Relaxed structures from a DFT study of interstitial H at the Si core of the basal 30° Shockley partial in SiC (P63mc)

They can include metastable forms and reference structures, such as a clean host or a free molecule. Learned potentials proposed many of the starting structures, and made any amorphous part.

The defect in the perfect supercell (C448HSi448, charge -1), relaxed in r2SCAN:
897
Lattice="18.6574 -20.1532 -1.5388 18.6574 20.1532 1.5388 0 0 12.3107" pbc="T T T"
Si 17.749 -17.55 0.036
C 17.759 -15.676 0.017
Si 15.985 -15.086 0.005
Si 21.332 -15.086 0.004
C 15.986 -13.204 0
C 21.326 -13.204 0.006
Si 14.212 -12.584 -0.001
Si 19.549 -12.576 0.003
Si 24.877 -12.592 0
C 14.213 -10.691 0.001
C 19.548 -10.685 0.001
C 24.878 -10.698 0.001
Si 10.662 -10.077 0.001
Si 15.992 -10.068 0.001
Si 21.326 -10.068 0.002
Si 26.655 -10.077 0
C 10.662 -8.188 0
C 15.992 -8.181 0.001
C 21.325 -8.18 0
C 26.655 -8.188 0
Si 7.109 -7.562 0
Si 12.438 -7.554 0
Si 17.769 -7.55 0
Si 23.102 -7.553 0
Si 28.433 -7.559 0
C 7.109 -5.666 -0.001
C 12.438 -5.66 0
C 17.769 -5.657 0
C 23.102 -5.659 0
C 28.432 -5.664 -0.001
Si 5.331 -5.046 -0.001
Si 10.66 -5.039 -0.001
Si 15.992 -5.035 0
Si 21.325 -5.035 0
Si 26.656 -5.039 0
Si 31.986 -5.045 -0.001
C 5.333 -3.156 -0.001
C 10.661 -3.15 0
C 26.656 -3.15 0
C 31.987 -3.155 0
C 15.992 -3.148 0
C 21.325 -3.147 0
Si 3.556 -2.536 0
Si 8.883 -2.52 0
Si 14.215 -2.518 0
Si 19.548 -2.517 0
Si 24.88 -2.519 0
Si 30.211 -2.521 0
C 35.503 -0.691 0.001
C 3.551 -0.634 0.001
C 8.883 -0.625 0
C 14.215 -0.624 0
C 19.548 -0.624 0
C 24.881 -0.624 0
C 30.216 -0.625 0.001
Si 5.33 -0.002 0.001
Si 10.66 -0.001 0
Si 15.992 -0.001 0
Si 21.326 -0.001 0
Si 26.659 -0.001 0
Si 31.996 0.001 0.001
C 18.657 -18.26 1.528
Si 20.433 -17.628 1.536
C 15.103 -15.734 1.538
C 20.432 -15.728 1.535
Si 18.657 -15.085 1.548
C 13.327 -13.222 1.539
C 18.662 -13.203 1.544
C 23.989 -13.222 1.54
Si 16.881 -12.584 1.54
Si 22.213 -12.583 1.542
C 11.55 -10.699 1.539
C 16.881 -10.69 1.54
C 22.215 -10.69 1.542
Si 13.326 -10.072 1.54
Si 18.659 -10.067 1.54
Si 23.991 -10.072 1.54
C 7.997 -8.191 1.539
C 13.327 -8.184 1.54
C 18.658 -8.179 1.539
C 23.991 -8.183 1.539
C 29.32 -8.191 1.539
Si 9.773 -7.558 1.539
Si 15.103 -7.552 1.539
Si 20.436 -7.551 1.539
Si 25.767 -7.555 1.539
C 9.773 -5.664 1.538
C 15.103 -5.658 1.539
C 20.435 -5.657 1.538
C 25.767 -5.661 1.538
C 31.097 -5.668 1.538
Si 7.996 -5.041 1.539
Si 13.326 -5.037 1.539
Si 18.658 -5.035 1.538
Si 23.991 -5.036 1.539
Si 29.322 -5.04 1.538
C 7.996 -3.152 1.539
C 29.322 -3.151 1.539
C 13.326 -3.149 1.539
C 18.658 -3.147 1.539
C 23.991 -3.148 1.539
Si 6.219 -2.522 1.539
Si 11.549 -2.519 1.539
Si 16.881 -2.518 1.539
Si 22.214 -2.517 1.539
Si 27.546 -2.519 1.539
Si 32.874 -2.524 1.54
C 6.217 -0.627 1.539
C 11.549 -0.625 1.539
C 16.881 -0.624 1.539
C 22.215 -0.624 1.539
C 27.547 -0.625 1.539
C 32.881 -0.627 1.541
Si 2.666 -0.001 1.538
Si 7.994 -0.001 1.539
Si 13.326 -0.001 1.539
Si 18.659 -0.001 1.539
Si 23.992 -0.001 1.539
Si 29.325 -0.001 1.539
Si 34.656 -0.001 1.542
C 2.656 1.893 1.532
C 7.994 1.888 1.539
C 13.326 1.887 1.539
C 18.658 1.886 1.539
C 23.991 1.887 1.539
C 29.323 1.888 1.539
C 34.663 1.892 1.534
Si 4.44 2.523 1.538
Si 9.771 2.518 1.539
Si 15.103 2.517 1.539
Si 20.436 2.517 1.539
Si 25.768 2.518 1.539
Si 31.1 2.521 1.538
C 4.443 4.419 1.54
C 9.771 4.413 1.538
C 15.103 4.41 1.538
C 20.435 4.41 1.538
C 25.768 4.412 1.538
C 31.098 4.416 1.538
Si 7.994 5.038 1.538
Si 13.325 5.034 1.538
Si 18.658 5.032 1.538
Si 23.99 5.034 1.538
Si 29.322 5.038 1.538
C 7.995 6.927 1.538
C 13.326 6.922 1.539
C 18.658 6.919 1.539
C 23.99 6.922 1.539
C 29.32 6.927 1.539
Si 16.881 7.55 1.539
Si 11.55 7.555 1.539
Si 22.213 7.551 1.539
Si 27.544 7.557 1.539
C 11.55 9.449 1.539
C 16.881 9.442 1.539
C 22.213 9.445 1.539
C 27.543 9.451 1.539
Si 13.328 10.07 1.539
Si 18.659 10.062 1.539
Si 23.991 10.069 1.539
C 18.659 11.948 1.539
C 13.327 11.958 1.539
C 23.991 11.956 1.538
Si 15.104 12.584 1.539
Si 20.436 12.58 1.538
C 15.104 14.478 1.538
C 20.436 14.471 1.538
Si 18.657 15.078 1.537
C 18.658 16.989 1.538
Si 16.839 17.568 1.539
Si 18.663 19.626 1.542
C 0.912 -0.693 1.578
Si 17.771 -17.629 3.077
C 17.771 -15.733 3.078
Si 15.994 -15.11 3.076
Si 21.323 -15.108 3.077
C 15.993 -13.221 3.078
C 21.324 -13.218 3.078
Si 14.217 -12.591 3.078
Si 19.55 -12.581 3.08
Si 24.878 -12.593 3.078
C 14.216 -10.696 3.078
C 19.549 -10.688 3.08
C 24.879 -10.698 3.078
Si 10.662 -10.077 3.078
Si 15.993 -10.071 3.079
Si 21.326 -10.068 3.079
Si 26.656 -10.076 3.078
C 10.662 -8.188 3.078
C 15.992 -8.182 3.078
C 21.325 -8.181 3.078
C 26.655 -8.188 3.078
Si 7.109 -7.561 3.078
Si 12.438 -7.555 3.078
Si 17.769 -7.551 3.078
Si 23.102 -7.553 3.078
Si 28.432 -7.559 3.078
C 7.108 -5.666 3.077
C 12.437 -5.66 3.078
C 17.769 -5.657 3.077
C 23.101 -5.659 3.077
C 28.432 -5.664 3.077
Si 5.332 -5.045 3.077
Si 10.66 -5.039 3.077
Si 15.992 -5.035 3.077
Si 21.324 -5.035 3.077
Si 26.656 -5.038 3.077
Si 31.984 -5.046 3.078
C 5.332 -3.155 3.078
C 26.656 -3.15 3.078
C 31.985 -3.155 3.079
C 10.661 -3.15 3.077
C 15.992 -3.147 3.078
C 21.325 -3.147 3.077
Si 3.555 -2.524 3.079
Si 8.883 -2.521 3.078
Si 14.215 -2.518 3.078
Si 19.548 -2.517 3.078
Si 24.88 -2.519 3.078
Si 30.21 -2.521 3.078
C 3.554 -0.627 3.076
C 8.883 -0.625 3.078
C 14.215 -0.624 3.078
C 19.548 -0.624 3.078
C 24.881 -0.624 3.078
C 30.213 -0.626 3.078
C 35.543 -0.635 3.077
Si 0 -0.001 3.079
Si 5.329 -0.001 3.078
Si 10.66 -0.001 3.078
Si 15.992 -0.001 3.078
Si 21.326 -0.001 3.078
Si 26.659 -0.001 3.078
Si 31.99 -0.002 3.078
C 5.328 1.889 3.077
C 10.66 1.887 3.078
C 15.992 1.886 3.078
C 21.325 1.887 3.078
C 26.657 1.887 3.078
C 31.989 1.889 3.077
Si 7.106 2.52 3.077
Si 12.437 2.517 3.078
Si 17.77 2.516 3.078
Si 23.103 2.517 3.077
Si 28.435 2.517 3.078
Si 33.766 2.522 3.077
C 7.107 4.415 3.078
C 12.437 4.411 3.077
C 17.769 4.409 3.077
C 23.102 4.41 3.077
C 28.433 4.413 3.077
Si 5.331 5.041 3.078
Si 10.659 5.036 3.077
Si 15.992 5.033 3.077
Si 21.325 5.033 3.077
Si 26.656 5.036 3.077
Si 31.985 5.041 3.078
C 10.661 6.924 3.077
C 15.992 6.92 3.078
C 21.325 6.92 3.078
C 26.655 6.924 3.078
Si 19.547 7.55 3.078
Si 8.884 7.556 3.078
Si 14.215 7.552 3.078
Si 24.878 7.553 3.078
Si 30.208 7.559 3.078
C 14.215 9.445 3.078
C 19.548 9.442 3.078
C 24.879 9.447 3.078
C 8.885 9.451 3.078
Si 10.662 10.074 3.078
Si 15.992 10.067 3.077
Si 21.324 10.067 3.079
Si 26.654 10.074 3.078
C 15.992 11.954 3.078
C 21.325 11.954 3.079
Si 12.439 12.591 3.078
Si 17.77 12.579 3.078
Si 23.103 12.585 3.078
C 17.769 14.47 3.078
C 23.106 14.476 3.078
Si 15.991 15.091 3.085
Si 21.331 15.091 3.075
C 15.987 16.974 3.09
C 21.337 16.974 3.077
Si 19.568 17.569 3.116
C 18.659 -18.263 4.616
Si 20.436 -17.63 4.616
C 15.106 -15.738 4.616
C 20.434 -15.734 4.616
Si 18.659 -15.108 4.616
C 13.329 -13.224 4.617
C 18.66 -13.217 4.617
C 23.99 -13.223 4.616
Si 16.882 -12.589 4.617
Si 22.213 -12.591 4.616
C 11.551 -10.7 4.617
C 16.882 -10.694 4.617
C 22.214 -10.695 4.617
Si 13.328 -10.074 4.617
Si 18.659 -10.067 4.617
Si 23.99 -10.073 4.617
C 7.997 -8.19 4.617
C 13.327 -8.185 4.617
C 18.658 -8.179 4.617
C 23.99 -8.185 4.616
C 29.32 -8.191 4.616
Si 9.773 -7.558 4.616
Si 15.103 -7.553 4.617
Si 20.435 -7.551 4.616
Si 25.767 -7.556 4.616
C 9.773 -5.663 4.616
C 15.103 -5.659 4.616
C 20.435 -5.657 4.616
C 25.767 -5.662 4.616
C 31.096 -5.668 4.616
Si 7.996 -5.04 4.616
Si 13.326 -5.037 4.616
Si 18.658 -5.035 4.616
Si 23.991 -5.037 4.616
Si 29.321 -5.04 4.617
C 7.995 -3.152 4.616
C 29.321 -3.152 4.617
C 13.326 -3.149 4.617
C 18.659 -3.147 4.617
C 23.991 -3.148 4.616
Si 6.218 -2.521 4.617
Si 11.549 -2.519 4.616
Si 16.881 -2.517 4.617
Si 22.214 -2.518 4.616
Si 27.545 -2.519 4.616
Si 32.874 -2.523 4.618
C 0.886 -0.628 4.617
C 6.217 -0.626 4.617
C 11.549 -0.625 4.617
C 16.881 -0.624 4.617
C 22.214 -0.624 4.617
C 27.547 -0.625 4.617
C 32.877 -0.627 4.617
Si 2.662 0.001 4.613
Si 7.993 -0.001 4.617
Si 13.325 -0.001 4.617
Si 18.659 -0.001 4.617
Si 23.992 -0.001 4.617
Si 29.324 -0.001 4.617
Si 34.653 -0.003 4.618
C 2.663 1.891 4.614
C 7.994 1.888 4.616
C 13.326 1.886 4.617
C 18.659 1.886 4.617
C 23.991 1.886 4.617
C 29.323 1.887 4.616
C 34.653 1.888 4.615
Si 4.44 2.522 4.617
Si 9.77 2.518 4.616
Si 15.103 2.517 4.616
Si 20.436 2.517 4.616
Si 25.769 2.518 4.616
Si 31.1 2.52 4.617
C 4.441 4.417 4.615
C 9.772 4.413 4.616
C 15.102 4.41 4.616
C 20.435 4.41 4.616
C 25.767 4.412 4.616
C 31.097 4.415 4.616
Si 7.995 5.038 4.616
Si 13.325 5.034 4.616
Si 18.658 5.033 4.616
Si 23.991 5.034 4.616
Si 29.321 5.038 4.617
C 7.997 6.927 4.617
C 13.326 6.922 4.616
C 18.658 6.92 4.617
C 23.99 6.922 4.617
C 29.32 6.927 4.617
Si 11.55 7.554 4.616
Si 16.881 7.551 4.617
Si 22.213 7.552 4.617
Si 27.544 7.556 4.617
C 11.55 9.448 4.617
C 16.882 9.444 4.617
C 22.214 9.444 4.617
C 27.543 9.451 4.617
Si 13.327 10.069 4.617
Si 18.66 10.066 4.617
Si 23.99 10.069 4.618
C 13.326 11.957 4.617
C 18.66 11.952 4.618
C 23.99 11.957 4.618
Si 15.104 12.584 4.618
Si 20.436 12.583 4.617
C 15.1 14.476 4.62
C 20.435 14.478 4.616
Si 18.651 15.089 4.622
C 18.651 16.973 4.629
Si 16.881 17.616 4.619
Si 17.771 -17.629 6.156
C 17.771 -15.733 6.153
Si 15.994 -15.11 6.155
Si 21.323 -15.108 6.154
C 15.993 -13.221 6.155
C 21.325 -13.218 6.154
Si 14.217 -12.591 6.155
Si 19.55 -12.581 6.153
Si 24.878 -12.593 6.155
C 14.216 -10.696 6.156
C 19.549 -10.688 6.154
C 24.878 -10.698 6.155
Si 10.662 -10.077 6.156
Si 15.993 -10.071 6.155
Si 21.326 -10.068 6.155
Si 26.655 -10.077 6.155
C 10.662 -8.188 6.155
C 15.992 -8.182 6.155
C 21.325 -8.181 6.155
C 26.655 -8.188 6.155
Si 7.108 -7.56 6.155
Si 12.438 -7.555 6.155
Si 17.769 -7.551 6.155
Si 23.102 -7.553 6.155
Si 28.432 -7.559 6.155
C 7.107 -5.665 6.155
C 12.438 -5.66 6.155
C 17.769 -5.657 6.155
C 23.101 -5.659 6.155
C 28.431 -5.664 6.155
Si 5.329 -5.042 6.155
Si 10.66 -5.039 6.155
Si 15.991 -5.035 6.155
Si 21.324 -5.035 6.155
Si 26.655 -5.039 6.155
Si 31.984 -5.043 6.155
C 5.33 -3.152 6.155
C 10.661 -3.15 6.155
C 26.656 -3.15 6.155
C 31.985 -3.154 6.155
C 15.992 -3.147 6.155
C 21.325 -3.147 6.155
Si 3.552 -2.522 6.155
Si 8.883 -2.52 6.155
Si 14.215 -2.518 6.155
Si 19.548 -2.517 6.155
Si 24.88 -2.519 6.155
Si 30.21 -2.522 6.156
C 3.55 -0.625 6.156
C 8.883 -0.625 6.156
C 14.215 -0.624 6.156
C 19.548 -0.624 6.156
C 24.881 -0.624 6.156
C 30.212 -0.626 6.156
C 35.541 -0.628 6.156
Si 0.001 -0.002 6.157
Si 5.328 -0.001 6.156
Si 10.66 -0.001 6.156
Si 15.992 -0.001 6.156
Si 21.326 -0.001 6.156
Si 26.659 -0.001 6.156
Si 31.99 -0.001 6.156
C 5.328 1.888 6.155
C 10.66 1.887 6.155
C 15.992 1.886 6.155
C 21.325 1.887 6.155
C 26.657 1.887 6.155
C 31.988 1.888 6.156
Si 7.105 2.518 6.155
Si 12.437 2.517 6.155
Si 17.77 2.516 6.155
Si 23.103 2.516 6.155
Si 28.436 2.518 6.155
Si 33.765 2.518 6.155
C 7.106 4.414 6.155
C 12.437 4.411 6.155
C 17.769 4.41 6.155
C 23.102 4.41 6.155
C 28.432 4.413 6.155
Si 5.329 5.041 6.155
Si 10.66 5.036 6.155
Si 15.992 5.033 6.155
Si 21.324 5.033 6.155
Si 26.656 5.036 6.155
Si 31.986 5.039 6.155
C 10.661 6.924 6.155
C 15.992 6.92 6.155
C 21.325 6.92 6.155
C 26.655 6.924 6.155
Si 8.885 7.557 6.155
Si 14.215 7.552 6.155
Si 19.547 7.55 6.155
Si 24.878 7.554 6.155
Si 30.209 7.557 6.155
C 14.216 9.445 6.156
C 19.548 9.442 6.156
C 24.879 9.447 6.156
C 8.886 9.452 6.156
Si 10.662 10.074 6.155
Si 15.993 10.067 6.156
Si 21.324 10.069 6.155
Si 26.654 10.074 6.156
C 15.992 11.954 6.156
C 21.325 11.956 6.156
Si 12.439 12.591 6.156
Si 17.769 12.582 6.157
Si 23.1 12.59 6.155
C 17.767 14.473 6.159
C 23.1 14.485 6.154
Si 15.993 15.105 6.154
Si 21.323 15.108 6.155
C 15.992 16.995 6.157
C 21.322 16.998 6.155
Si 19.546 17.628 6.157
C 18.657 -18.26 7.705
Si 20.433 -17.628 7.697
C 15.103 -15.734 7.693
C 20.432 -15.728 7.696
Si 18.657 -15.086 7.684
C 13.327 -13.222 7.694
C 18.662 -13.203 7.689
C 23.989 -13.222 7.693
Si 16.881 -12.584 7.693
Si 22.213 -12.583 7.69
C 11.551 -10.699 7.694
C 16.881 -10.69 7.694
C 22.215 -10.69 7.693
Si 13.326 -10.072 7.694
Si 18.659 -10.067 7.693
Si 23.991 -10.072 7.694
C 7.997 -8.191 7.694
C 13.327 -8.184 7.693
C 18.658 -8.179 7.694
C 23.991 -8.183 7.694
C 29.319 -8.191 7.694
Si 9.773 -7.558 7.694
Si 15.103 -7.552 7.693
Si 20.436 -7.551 7.694
Si 25.767 -7.555 7.694
C 9.773 -5.663 7.693
C 15.103 -5.658 7.693
C 20.435 -5.657 7.694
C 25.767 -5.661 7.694
C 31.096 -5.668 7.693
Si 7.995 -5.04 7.694
Si 13.326 -5.037 7.693
Si 18.658 -5.035 7.694
Si 23.991 -5.036 7.694
Si 29.321 -5.04 7.693
C 7.995 -3.152 7.694
C 29.321 -3.152 7.694
C 13.326 -3.149 7.694
C 18.659 -3.147 7.694
C 23.991 -3.148 7.694
Si 6.218 -2.521 7.693
Si 11.549 -2.519 7.694
Si 16.881 -2.518 7.694
Si 22.214 -2.517 7.694
Si 27.545 -2.519 7.694
Si 32.874 -2.523 7.693
C 0.886 -0.628 7.697
C 6.217 -0.626 7.695
C 11.549 -0.625 7.694
C 16.881 -0.624 7.694
C 22.215 -0.624 7.695
C 27.547 -0.625 7.695
C 32.877 -0.627 7.696
Si 2.662 0.001 7.7
Si 7.993 -0.001 7.694
Si 13.326 -0.001 7.695
Si 18.659 -0.001 7.694
Si 23.992 -0.001 7.694
Si 29.324 -0.001 7.695
Si 34.653 -0.002 7.694
C 2.663 1.891 7.697
C 7.994 1.888 7.694
C 13.326 1.887 7.694
C 18.658 1.886 7.694
C 23.991 1.887 7.694
C 29.323 1.887 7.695
C 34.653 1.888 7.695
Si 4.44 2.522 7.693
Si 9.77 2.518 7.694
Si 15.103 2.517 7.694
Si 20.436 2.517 7.694
Si 25.768 2.518 7.694
Si 31.1 2.52 7.694
C 4.441 4.417 7.694
C 9.771 4.413 7.693
C 15.103 4.41 7.694
C 20.435 4.41 7.694
C 25.767 4.412 7.694
C 31.097 4.415 7.693
Si 7.995 5.038 7.693
Si 13.325 5.034 7.694
Si 18.658 5.032 7.694
Si 23.99 5.034 7.694
Si 29.321 5.037 7.693
C 7.996 6.927 7.694
C 13.326 6.922 7.694
C 18.658 6.919 7.694
C 23.99 6.922 7.694
C 29.32 6.926 7.694
Si 11.55 7.555 7.694
Si 16.881 7.551 7.694
Si 22.213 7.552 7.694
Si 27.544 7.556 7.694
C 11.551 9.449 7.695
C 16.882 9.443 7.694
C 22.214 9.446 7.694
C 27.544 9.451 7.694
Si 13.328 10.071 7.695
Si 18.66 10.065 7.694
Si 23.99 10.071 7.694
C 13.327 11.959 7.694
C 18.66 11.951 7.694
C 23.99 11.96 7.694
Si 15.104 12.587 7.694
Si 20.435 12.587 7.694
C 15.103 14.483 7.693
C 20.433 14.482 7.693
Si 18.656 15.103 7.693
C 18.657 16.994 7.694
Si 16.881 17.628 7.694
Si 17.749 -17.55 9.196
C 17.759 -15.676 9.214
Si 15.985 -15.086 9.227
Si 21.331 -15.086 9.227
C 15.987 -13.204 9.233
C 21.326 -13.204 9.227
Si 14.212 -12.583 9.234
Si 19.549 -12.577 9.23
Si 24.877 -12.592 9.233
C 14.213 -10.691 9.233
C 19.548 -10.685 9.233
C 24.878 -10.697 9.233
Si 10.662 -10.076 9.233
Si 15.992 -10.068 9.233
Si 21.326 -10.068 9.232
Si 26.655 -10.076 9.233
C 10.662 -8.188 9.233
C 15.992 -8.181 9.232
C 21.325 -8.18 9.233
C 26.655 -8.188 9.233
Si 7.109 -7.561 9.232
Si 12.438 -7.555 9.233
Si 17.769 -7.55 9.232
Si 23.102 -7.553 9.233
Si 28.432 -7.559 9.233
C 7.108 -5.666 9.232
C 12.437 -5.66 9.232
C 17.769 -5.657 9.232
C 23.101 -5.659 9.232
C 28.432 -5.664 9.233
Si 5.331 -5.045 9.232
Si 10.66 -5.038 9.232
Si 15.992 -5.035 9.232
Si 21.324 -5.035 9.232
Si 26.656 -5.038 9.233
Si 31.984 -5.046 9.231
C 5.332 -3.155 9.232
C 31.985 -3.156 9.232
C 10.661 -3.15 9.233
C 15.992 -3.147 9.233
C 21.325 -3.147 9.233
C 26.656 -3.15 9.233
Si 3.555 -2.524 9.232
Si 8.883 -2.521 9.233
Si 14.215 -2.518 9.233
Si 19.548 -2.517 9.233
Si 24.88 -2.519 9.233
Si 30.21 -2.521 9.233
C 3.553 -0.627 9.237
C 8.883 -0.625 9.233
C 14.215 -0.624 9.233
C 19.548 -0.624 9.233
C 24.881 -0.624 9.234
C 30.213 -0.626 9.234
C 35.543 -0.635 9.236
Si -0.001 -0.001 9.234
Si 5.329 -0.001 9.234
Si 10.66 -0.001 9.233
Si 15.992 -0.001 9.233
Si 21.326 -0.001 9.233
Si 26.659 -0.001 9.234
Si 31.99 -0.002 9.234
C 5.328 1.889 9.233
C 10.66 1.887 9.233
C 15.992 1.886 9.233
C 21.325 1.887 9.233
C 26.657 1.887 9.233
C 31.989 1.889 9.234
Si 7.105 2.52 9.233
Si 12.437 2.517 9.233
Si 17.77 2.516 9.233
Si 23.103 2.517 9.233
Si 28.435 2.517 9.233
Si 33.766 2.522 9.233
C 7.107 4.415 9.232
C 12.437 4.411 9.232
C 17.769 4.409 9.232
C 23.102 4.41 9.232
C 28.433 4.413 9.232
Si 5.331 5.041 9.231
Si 10.659 5.036 9.232
Si 15.992 5.033 9.233
Si 21.324 5.033 9.232
Si 26.656 5.036 9.233
Si 31.985 5.041 9.232
C 10.661 6.924 9.233
C 15.992 6.92 9.233
C 21.325 6.92 9.233
C 26.655 6.924 9.233
Si 8.884 7.556 9.233
Si 14.215 7.552 9.233
Si 19.547 7.55 9.233
Si 24.878 7.553 9.233
Si 30.208 7.559 9.233
C 14.216 9.445 9.233
C 19.548 9.442 9.233
C 24.879 9.447 9.233
C 8.885 9.451 9.233
Si 10.662 10.074 9.233
Si 15.993 10.067 9.233
Si 21.324 10.069 9.233
Si 26.655 10.074 9.233
C 15.992 11.954 9.232
C 21.325 11.956 9.232
Si 12.439 12.591 9.233
Si 17.769 12.582 9.231
Si 23.101 12.59 9.232
C 17.767 14.473 9.227
C 23.1 14.485 9.232
Si 15.993 15.105 9.232
Si 21.323 15.107 9.232
C 15.992 16.995 9.231
C 21.322 16.998 9.233
Si 19.546 17.628 9.232
C 0.91 -0.692 10.738
H 18.666 -19.037 10.776
C 18.657 -17.929 10.771
Si 20.476 -17.55 10.771
C 15.109 -15.728 10.771
C 20.455 -15.676 10.771
Si 18.658 -15.084 10.771
C 13.326 -13.221 10.772
C 18.658 -13.199 10.772
C 23.988 -13.222 10.771
Si 16.878 -12.577 10.772
Si 22.213 -12.585 10.772
C 11.55 -10.699 10.772
C 16.881 -10.686 10.772
C 22.213 -10.691 10.772
Si 13.325 -10.07 10.772
Si 18.659 -10.065 10.772
Si 23.99 -10.072 10.772
C 7.997 -8.191 10.772
C 13.326 -8.183 10.772
C 18.658 -8.178 10.772
C 23.99 -8.184 10.772
C 29.32 -8.191 10.772
Si 9.773 -7.558 10.771
Si 15.103 -7.552 10.772
Si 20.436 -7.55 10.772
Si 25.767 -7.556 10.772
C 9.773 -5.663 10.771
C 15.103 -5.658 10.771
C 20.436 -5.657 10.771
C 25.767 -5.661 10.771
C 31.097 -5.668 10.771
Si 7.996 -5.041 10.771
Si 13.326 -5.037 10.771
Si 18.658 -5.035 10.771
Si 23.991 -5.036 10.771
Si 29.322 -5.04 10.772
C 7.996 -3.152 10.771
C 29.322 -3.151 10.772
C 13.326 -3.149 10.772
C 18.659 -3.147 10.772
C 23.991 -3.148 10.772
Si 6.219 -2.522 10.771
Si 11.549 -2.519 10.772
Si 16.881 -2.517 10.772
Si 22.214 -2.518 10.772
Si 27.546 -2.519 10.772
Si 32.874 -2.524 10.771
C 6.217 -0.627 10.772
C 11.549 -0.625 10.772
C 16.881 -0.624 10.772
C 22.214 -0.624 10.772
C 27.547 -0.625 10.773
C 32.881 -0.627 10.771
Si 2.666 -0.001 10.776
Si 7.994 -0.001 10.773
Si 13.325 -0.001 10.772
Si 18.659 -0.001 10.772
Si 23.992 -0.001 10.772
Si 29.325 -0.001 10.773
Si 34.656 -0.001 10.771
C 2.656 1.893 10.779
C 7.994 1.888 10.772
C 13.326 1.886 10.772
C 18.659 1.886 10.772
C 23.991 1.887 10.772
C 29.324 1.888 10.772
C 34.662 1.892 10.776
Si 4.439 2.522 10.772
Si 9.771 2.519 10.771
Si 15.103 2.517 10.772
Si 20.436 2.517 10.772
Si 25.768 2.518 10.772
Si 31.1 2.521 10.773
C 4.442 4.419 10.768
C 9.771 4.413 10.771
C 15.102 4.41 10.771
C 20.435 4.41 10.771
C 25.767 4.412 10.771
C 31.098 4.416 10.771
Si 7.995 5.038 10.771
Si 13.325 5.034 10.771
Si 18.658 5.033 10.771
Si 23.991 5.034 10.771
Si 29.321 5.038 10.772
C 7.996 6.927 10.772
C 13.326 6.922 10.772
C 18.658 6.92 10.771
C 23.99 6.922 10.771
C 29.32 6.927 10.771
Si 11.549 7.554 10.772
Si 16.881 7.551 10.772
Si 22.213 7.552 10.771
Si 27.544 7.557 10.771
C 11.55 9.448 10.772
C 16.882 9.444 10.772
C 22.214 9.445 10.771
C 27.543 9.451 10.772
Si 13.327 10.069 10.772
Si 18.66 10.066 10.772
Si 23.99 10.069 10.771
C 13.326 11.957 10.771
C 18.66 11.952 10.77
C 23.99 11.957 10.77
Si 15.104 12.584 10.77
Si 20.436 12.583 10.77
C 15.1 14.475 10.766
C 20.435 14.478 10.77
Si 18.651 15.089 10.765
C 18.651 16.973 10.759
Si 16.881 17.616 10.77
C 5.327 1.888 12.31
C 10.66 1.887 12.311
C 15.992 1.886 12.311
C 21.325 1.887 12.311
C 26.657 1.887 12.311
C 31.991 1.891 12.311
Si 7.105 2.518 12.31
Si 12.437 2.517 12.311
Si 17.77 2.516 12.31
Si 23.103 2.516 12.311
Si 28.436 2.518 12.311
Si 33.768 2.524 12.311
C 7.105 4.414 12.31
C 12.437 4.411 12.31
C 17.769 4.409 12.31
C 23.102 4.41 12.31
C 28.433 4.413 12.31
Si 5.328 5.042 12.31
Si 10.66 5.036 12.31
Si 15.992 5.033 12.31
Si 21.325 5.033 12.31
Si 26.656 5.036 12.31
Si 31.986 5.043 12.31
C 10.661 6.924 12.311
C 15.992 6.92 12.31
C 21.325 6.92 12.31
C 26.655 6.924 12.311
Si 19.547 7.55 12.31
Si 8.884 7.557 12.311
Si 14.215 7.552 12.311
Si 24.878 7.553 12.31
Si 30.207 7.559 12.311
C 14.215 9.445 12.311
C 19.548 9.442 12.311
C 24.879 9.447 12.31
C 8.885 9.452 12.311
Si 10.662 10.074 12.311
Si 15.992 10.067 12.312
Si 21.324 10.067 12.31
Si 26.654 10.074 12.311
C 15.992 11.953 12.31
C 21.325 11.954 12.309
Si 12.44 12.591 12.31
Si 17.77 12.579 12.309
Si 23.103 12.585 12.31
C 17.768 14.47 12.308
C 23.106 14.476 12.309
Si 15.991 15.091 12.302
Si 21.331 15.091 12.312
C 15.987 16.974 12.298
C 21.337 16.974 12.31
Si 19.568 17.568 12.273
